Relaxed crystal structures

Na3LuI6 (C2), relaxed in r2SCAN+rVV10:
{"group": "C2", "cell": {"a": 7.72, "b": 13.281, "c": 7.66, "beta": 110.13}, "sites": [["Na", "2a", 0, 0, 0], ["Na", "2a", 0, 0.3353, 0], ["Na", "2b", 0, 0.8397, 0.5], ["Lu", "2a", 0, 0.6673, 0], ["I", "4c", 0.2332, 0.6673, 0.7602], ["I", "4c", 0.2415, 0.8244, 0.2452], ["I", "4c", 0.2406, 0.5103, 0.2451]]}

Li3YI6 (C2), relaxed in r2SCAN+rVV10:
{"group": "C2", "cell": {"a": 7.384, "b": 12.783, "c": 7.38, "beta": 109.35}, "sites": [["Li", "2a", 0, 0, 0], ["Li", "2a", 0, 0.3429, 0], ["Li", "2b", 0, 0.8295, 0.5], ["Y", "2a", 0, 0.6731, 0], ["I", "4c", 0.2552, 0.677, 0.7538], ["I", "4c", 0.2447, 0.8415, 0.2541], ["I", "4c", 0.2513, 0.5047, 0.2441]]}

Na3ScBr6 (C2), relaxed in r2SCAN+rVV10:
{"group": "C2", "cell": {"a": 7.132, "b": 12.176, "c": 7.046, "beta": 110.38}, "sites": [["Na", "2a", 0, 0, 0], ["Na", "2a", 0, 0.3315, 0], ["Na", "2b", 0, 0.8411, 0.5], ["Sc", "2a", 0, 0.6638, 0], ["Br", "4c", 0.2236, 0.6654, 0.767], ["Br", "4c", 0.2327, 0.8176, 0.2368], ["Br", "4c", 0.2355, 0.5105, 0.2368]]}

Na3AcI6 (C2), relaxed in r2SCAN+rVV10:
{"group": "C2", "cell": {"a": 7.921, "b": 13.817, "c": 7.784, "beta": 109.99}, "sites": [["Na", "2a", 0, 0, 0], ["Na", "2a", 0, 0.3344, 0], ["Na", "2b", 0, 0.833, 0.5], ["Ac", "2a", 0, 0.6657, 0], ["I", "4c", 0.2553, 0.6695, 0.7475], ["I", "4c", 0.2497, 0.8359, 0.2541], ["I", "4c", 0.2544, 0.497, 0.2502]]}

K3AcI6 (R-3), relaxed in r2SCAN+rVV10:
{"group": "R-3", "cell": {"a": 8.806, "c": 22.559}, "sites": [["Ac", "3a", 0, 0, 0], ["K", "3b", 0, 0, 0.5], ["K", "6c", 0, 0, 0.1997], ["I", "18f", 0.2808, -0.0287, 0.0864]]}

K3AcI6 (C2), relaxed in r2SCAN+rVV10:
{"group": "C2", "cell": {"a": 8.604, "b": 14.778, "c": 8.234, "beta": 110.92}, "sites": [["K", "2a", 0, 0, 0], ["K", "2a", 0, 0.33, 0], ["K", "2b", 0, 0.8405, 0.5], ["Ac", "2a", 0, 0.662, 0], ["I", "4c", 0.2279, 0.6644, 0.7555], ["I", "4c", 0.2392, 0.8204, 0.242], ["I", "4c", 0.2415, 0.5064, 0.2455]]}

Li3LuI6 (C2/m), relaxed in r2SCAN+rVV10:
{"group": "C2/m", "cell": {"a": 14.049, "b": 4.203, "c": 12.176, "beta": 116.3}, "sites": [["Lu", "2a", 0, 0, 0], ["Li", "2c", 0, 0, 0.5], ["Li", "4i", 0.6724, 0, 0.3508], ["I", "4i", 0.6682, 0, 0.0836], ["I", "4i", 0.0042, 0, 0.2435], ["I", "4i", 0.663, 0, 0.58]]}

Na3YI6 (R3), relaxed in r2SCAN+rVV10:
{"group": "R3", "cell": {"a": 7.81, "c": 21.429}, "sites": [["Y", "3a", 0, 0, 0], ["Na", "3a", 0, 0, 0.187], ["Na", "3a", 0, 0, 0.4941], ["Na", "3a", 0, 0, 0.6804], ["I", "9b", 0.3088, -0.0019, 0.086], ["I", "9b", -0.311, 0.0208, -0.0784]]}

Li3YBr6 (C2/m), relaxed in r2SCAN+rVV10:
{"group": "C2/m", "cell": {"a": 6.806, "b": 11.783, "c": 6.741, "beta": 109.39}, "sites": [["Y", "2a", 0, 0, 0], ["Li", "4g", 0, 0.3373, 0], ["Li", "2d", 0, 0.5, 0.5], ["Br", "4i", 0.2574, 0, 0.7527], ["Br", "8j", 0.2581, 0.1662, 0.2465]]}
